Relaxed surfaces of MnTi2Sb3 (P63/mmc)

Miller indices refer to the conventional cell with roughly a = 4.1 Å, c = 18.4 Å. A slab's termination, or an adsorbate's site, needn't be the most stable one. Unless it was free, the lattice is the bulk crystal's, which may come from another functional.

A (10-10) slab (6 Mn, 18 Sb and 12 Ti atoms, net moment 27.3 μB), relaxed in r2SCAN:
36
Lattice="4.0489 0 0 0 18.5424 0 0 0 24.0506" pbc="T T F"
Sb 0 4.636 7.287
Sb 0 10.831 7.336
Sb 0 16.982 7.336
Mn 2.024 9.337 8.544
Mn 2.024 18.477 8.544
Ti 2.024 3.213 8.592
Ti 2.024 6.058 8.592
Ti 2.024 12.259 8.627
Ti 2.024 15.555 8.627
Sb 0 1.532 9.596
Sb 0 7.739 9.596
Sb 0 13.907 9.69
Sb 2.024 4.636 10.916
Sb 2.024 10.783 10.917
Sb 2.024 17.031 10.917
Mn 0 0 12.025
Ti 0 3.061 12
Ti 0 6.21 12
Mn 0 9.271 12.025
Ti 0 12.332 12.05
Ti 0 15.482 12.05
Sb 2.024 1.512 13.133
Sb 2.024 7.759 13.133
Sb 2.024 13.907 13.135
Sb 0 4.636 14.361
Sb 0 10.804 14.455
Sb 0 17.01 14.455
Ti 2.024 2.988 15.424
Ti 2.024 6.283 15.424
Mn 2.024 0.065 15.506
Mn 2.024 9.206 15.506
Ti 2.024 12.485 15.458
Ti 2.024 15.329 15.458
Sb 0 1.56 16.714
Sb 0 7.711 16.714
Sb 0 13.907 16.764

A (10-13) slab (16 Mn, 48 Sb and 32 Ti atoms, net moment 72.7 μB), relaxed in r2SCAN with the first 42 atoms held:
96
Lattice="8.0978 0 0 2.0245 21.3185 0 0 0 26.9155" pbc="T T F"
Sb 2.024 6.514 11.673
Sb 6.073 6.514 11.673
Sb 4.049 13.64 11.684
Sb 8.098 13.64 11.684
Sb 2.024 20.737 11.679
Sb 6.073 20.737 11.679
Mn 4.049 4.603 11.933
Mn 8.098 4.603 11.933
Ti 2.024 11.724 11.941
Ti 6.073 11.724 11.941
Ti 4.049 18.802 11.925
Ti 8.098 18.802 11.925
Sb 2.024 2.693 12.193
Sb 6.073 2.693 12.193
Sb 4.049 9.789 12.187
Sb 8.098 9.789 12.187
Sb 2.024 16.885 12.181
Sb 6.073 16.885 12.181
Ti 4.049 7.277 13.45
Ti 8.098 7.277 13.45
Ti 2.024 0.199 13.466
Ti 6.073 0.199 13.466
Mn 2.024 14.398 13.458
Mn 6.073 14.398 13.458
Sb 4.049 4.784 14.723
Sb 8.098 4.784 14.723
Sb 2.024 11.91 14.734
Sb 6.073 11.91 14.734
Sb 4.049 19.006 14.729
Sb 8.098 19.006 14.729
Mn 2.024 2.873 14.983
Mn 6.073 2.873 14.983
Ti 4.049 9.994 14.991
Ti 8.098 9.994 14.991
Ti 2.024 17.071 14.975
Ti 6.073 17.071 14.975
Sb 4.049 0.963 15.243
Sb 8.098 0.963 15.243
Sb 2.024 8.059 15.237
Sb 6.073 8.059 15.237
Sb 4.049 15.155 15.231
Sb 8.098 15.155 15.231
Ti 6.095 3.445 7.828
Ti 8.089 10.613 7.759
Sb 6.068 15.244 8.432
Sb 8.087 8.051 8.518
Sb 1.982 15.229 8.526
Sb 6.119 0.889 8.578
Sb 2.005 1.21 8.6
Sb 4.047 8.226 8.562
Mn 2.084 6.349 8.943
Mn 6.007 6.312 8.993
Ti 8.055 13.364 9.015
Ti 4.059 13.476 9.007
Sb 4.258 18.558 8.962
Sb 7.904 18.767 8.978
Ti 2.239 20.498 9.024
Ti 5.902 20.626 9.022
Sb 3.96 4.458 9.063
Sb 8.198 4.475 9.086
Sb 2.15 11.478 9.091
Sb 5.917 11.455 9.087
Mn 1.977 17.669 9.64
Ti 4.077 1.937 10.343
Ti 2.018 8.975 10.344
Mn 4.183 16.092 10.314
Mn 7.925 16.098 10.282
Ti 8.082 1.933 10.371
Ti 6.076 8.97 10.356
Ti 2.046 5.538 16.562
Ti 6.056 5.547 16.553
Mn 3.874 12.699 16.634
Mn 8.233 12.705 16.601
Ti 2.026 19.825 16.56
Ti 6.069 19.821 16.571
Mn 6.026 11.135 17.282
Sb 1.921 3.001 17.836
Sb 6.157 3.021 17.846
Sb 1.873 17.341 17.828
Sb 6.201 17.316 17.824
Mn 4.106 1.167 17.918
Ti 1.855 8.176 17.894
Ti 6.281 8.298 17.89
Sb 3.854 10.036 17.936
Ti 8.112 15.321 17.909
Ti 4.001 15.431 17.901
Mn 8.037 1.129 17.977
Sb 8.306 10.238 17.951
Sb 8.081 6.272 18.315
Sb 4.088 6.587 18.338
Sb 6.031 13.573 18.393
Sb 8.096 20.576 18.354
Sb 4.055 20.741 18.397
Sb 2.019 13.549 18.487
Ti 4.027 4.032 19.09
Ti 4.046 18.18 19.158

A (10-16) slab (10 Mn, 30 Sb and 20 Ti atoms, net moment 47.4 μB), relaxed in r2SCAN:
60
Lattice="4.0489 0 0 0 28.0437 0 0 0 24.7641" pbc="T T F"
Sb 2.024 18.622 7.25
Sb 2.024 9.242 7.331
Sb 2.024 27.983 7.268
Mn 0 11.117 7.743
Ti 0 1.77 7.864
Sb 2.024 3.793 7.882
Sb 2.024 13.169 7.896
Ti 0 20.483 7.854
Sb 2.024 22.534 7.85
Mn 2.024 25.291 7.876
Ti 2.024 6.574 7.994
Ti 2.024 15.96 7.987
Sb 0 16.195 9.74
Sb 0 25.548 9.694
Sb 0 6.903 9.767
Ti 0 4.076 9.917
Ti 0 13.401 9.898
Mn 0 22.765 9.906
Mn 2.024 8.805 10.106
Ti 2.024 18.109 10.085
Ti 2.024 27.443 10.065
Sb 0 1.298 10.494
Sb 0 10.651 10.458
Sb 0 20.012 10.491
Sb 2.024 4.223 11.907
Sb 2.024 13.578 11.935
Sb 2.024 22.893 11.906
Ti 0 24.799 12.348
Ti 2.024 1.456 12.392
Mn 0 6.13 12.382
Ti 2.024 10.805 12.372
Ti 0 15.505 12.416
Mn 2.024 20.152 12.382
Sb 2.024 26.726 12.829
Sb 2.024 8.038 12.857
Sb 2.024 17.411 12.858
Sb 0 1.609 14.306
Sb 0 10.963 14.27
Sb 0 20.292 14.273
Mn 2.024 3.455 14.658
Ti 2.024 12.861 14.699
Ti 2.024 22.195 14.679
Ti 0 8.184 14.847
Mn 0 17.539 14.858
Ti 0 26.903 14.866
Sb 0 5.357 14.997
Sb 0 24.109 15.024
Sb 0 14.756 15.07
Ti 2.024 5.686 16.77
Ti 2.024 24.344 16.777
Sb 2.024 8.467 16.882
Ti 0 10.49 16.901
Mn 2.024 15.012 16.889
Sb 2.024 17.77 16.914
Ti 0 19.821 16.91
Sb 2.024 27.135 16.868
Mn 0 1.143 17.021
Sb 2.024 3.018 17.433
Sb 2.024 12.321 17.496
Sb 2.024 21.682 17.514

A (10-11) slab (6 Mn, 18 Sb and 12 Ti atoms, net moment 28 μB), relaxed in r2SCAN with the first 15 atoms held:
36
Lattice="4.0489 0 0 2.0245 18.871 0 0 0 25.6104" pbc="T T F"
Sb 2.024 3.469 10.795
Mn 2.024 17.568 11.083
Sb 4.049 12.796 11.37
Ti 4.049 1.717 11.654
Sb 2.024 9.531 11.942
Ti 4.049 4.786 12.234
Sb 4.049 18.858 12.516
Mn 4.049 7.807 12.805
Sb 2.024 15.627 13.094
Ti 4.049 10.827 13.376
Sb 2.024 6.083 13.669
Ti 4.049 13.896 13.957
Sb 4.049 2.817 14.241
Mn 4.049 16.916 14.528
Sb 2.024 12.144 14.815
Sb 4.049 4.218 7.218
Mn 4.049 18.238 8.08
Ti 2.024 2.586 8.218
Sb 4.049 10.221 8.443
Ti 2.024 5.328 8.8
Sb 4.049 0.787 8.984
Mn 2.024 8.531 9.367
Sb 4.049 16.058 9.497
Ti 2.024 11.402 9.967
Sb 4.049 6.756 10.141
Ti 2.024 14.534 10.624
Ti 2.024 1.025 15.004
Sb 4.049 8.883 15.488
Ti 2.024 4.221 15.644
Sb 2.024 18.257 15.965
Mn 2.024 7.112 16.246
Sb 4.049 15.003 16.538
Ti 2.024 10.321 16.829
Sb 4.049 5.414 17.156
Ti 2.024 13.234 17.263
Sb 4.049 11.566 18.291

A (20-21) slab (12 Mn, 36 Sb and 24 Ti atoms, net moment 55.8 μB), relaxed in r2SCAN with the first 29 atoms held:
72
Lattice="4.0489 0 0 2.0245 37.2502 0 0 0 26.6272" pbc="T T F"
Ti 2.024 33.53 11.279
Sb 2.024 10.207 11.422
Mn 2.024 36.59 11.568
Sb 4.049 25.723 11.715
Ti 4.049 2.4 11.858
Sb 2.024 16.383 12.006
Ti 4.049 5.509 12.152
Sb 4.049 31.865 12.295
Mn 4.049 8.57 12.441
Sb 2.024 22.525 12.586
Ti 4.049 11.63 12.73
Sb 2.024 0.757 12.876
Ti 4.049 14.74 13.024
Sb 2.024 28.667 13.167
Mn 4.049 17.8 13.314
Sb 2.024 6.933 13.46
Ti 4.049 20.86 13.603
Sb 2.024 34.843 13.751
Ti 4.049 23.97 13.897
Sb 2.024 13.075 14.041
Mn 4.049 27.03 14.186
Sb 4.049 3.735 14.332
Ti 4.049 30.09 14.476
Sb 2.024 19.217 14.622
Ti 4.049 33.2 14.77
Sb 4.049 9.877 14.912
Mn 4.049 36.26 15.059
Sb 2.024 25.393 15.206
Ti 2.024 2.07 15.348
Sb 4.049 4.49 7.237
Sb 4.049 10.564 7.87
Ti 2.024 2.963 8.392
Sb 4.049 16.713 8.458
Mn 4.049 37.02 8.471
Ti 2.024 5.733 8.714
Mn 2.024 8.973 8.951
Sb 4.049 22.912 9.018
Sb 4.049 1.233 9.294
Ti 2.024 11.891 9.276
Ti 2.024 15.144 9.578
Sb 4.049 28.995 9.63
Mn 2.024 18.082 9.817
Sb 4.049 7.287 9.899
Ti 2.024 21.347 10.148
Sb 4.049 34.974 10.078
Ti 2.024 24.193 10.45
Sb 4.049 13.413 10.524
Mn 2.024 27.4 10.72
Sb 2.024 4.072 10.892
Sb 4.049 19.582 11.031
Ti 2.024 30.339 11.011
Ti 2.024 5.266 15.614
Sb 4.049 16.017 15.596
Sb 2.024 31.534 15.691
Mn 2.024 8.206 15.907
Sb 4.049 22.191 16.107
Ti 2.024 11.408 16.179
Sb 4.049 0.479 16.389
Ti 2.024 14.251 16.48
Sb 4.049 28.334 16.739
Mn 2.024 17.517 16.809
Sb 4.049 6.614 16.995
Ti 2.024 20.456 17.048
Sb 4.049 34.545 17.223
Ti 2.024 23.721 17.356
Sb 4.049 12.688 17.61
Mn 2.024 26.651 17.677
Ti 2.024 29.914 17.888
Ti 2.024 32.832 18.057
Sb 4.049 18.887 18.167
Sb 4.049 25.051 18.75
Sb 4.049 31.275 19.242
